Relaxed surfaces of ZnHfN2 (Pna21)

Miller indices refer to the conventional cell with roughly a = 5.8 Å, b = 6.7 Å, c = 5.5 Å. A slab's termination, or an adsorbate's site, needn't be the most stable one. Unless it was free, the lattice is the bulk crystal's, which may come from another functional.

A (011) slab (12 Hf, 24 N and 12 Zn atoms), relaxed in r2SCAN+rVV10 with the first 18 atoms held:
48
Lattice="5.9677 0 0 0 8.5753 0 0 0 27.4583" pbc="T T F"
Zn 0.5 0.139 11.653
Zn 2.484 4.427 11.653
N 5.487 1.854 12.249
N 3.465 6.142 12.249
Zn 3.483 1.478 12.691
Zn 5.468 5.766 12.691
N 2.532 3.181 13.273
N 0.452 7.468 13.273
Hf 0.563 2.831 13.728
Hf 2.421 7.119 13.728
N 3.436 0.22 14.302
N 5.516 4.507 14.302
Hf 3.547 4.154 14.753
Hf 5.405 8.441 14.753
N 0.481 1.541 15.331
N 2.503 5.829 15.331
Zn 2.484 1.206 15.806
Zn 0.5 5.494 15.806
Zn 0.18 3.412 7.807
N 5.501 5.072 8.052
N 3.512 0.436 8.775
Zn 5.381 0.433 8.805
Zn 3.744 4.872 8.772
N 0.501 2.014 8.965
N 2.515 6.192 9.262
Hf 0.587 5.935 9.576
Hf 2.435 1.691 9.729
N 3.483 3.411 10.175
N 5.627 7.617 10.211
Hf 3.532 7.502 10.392
Hf 5.421 3.011 10.573
N 0.456 4.644 11.243
N 2.44 0.454 11.374
N 5.571 7.225 16.329
N 3.336 2.958 16.56
Zn 3.555 7.132 16.619
Zn 5.933 2.522 16.921
N 0.449 4.282 17.562
N 2.406 0.056 17.715
Hf 2.524 4.516 17.825
Hf 0.393 8.102 17.99
Hf 3.581 1.771 18.332
N 3.851 6.082 18.3
N 5.447 1.256 18.414
Hf 5.323 5.002 19.089
Zn 2.529 7.063 19.248
N 3.498 3.562 19.301
N 0.694 6.57 19.413
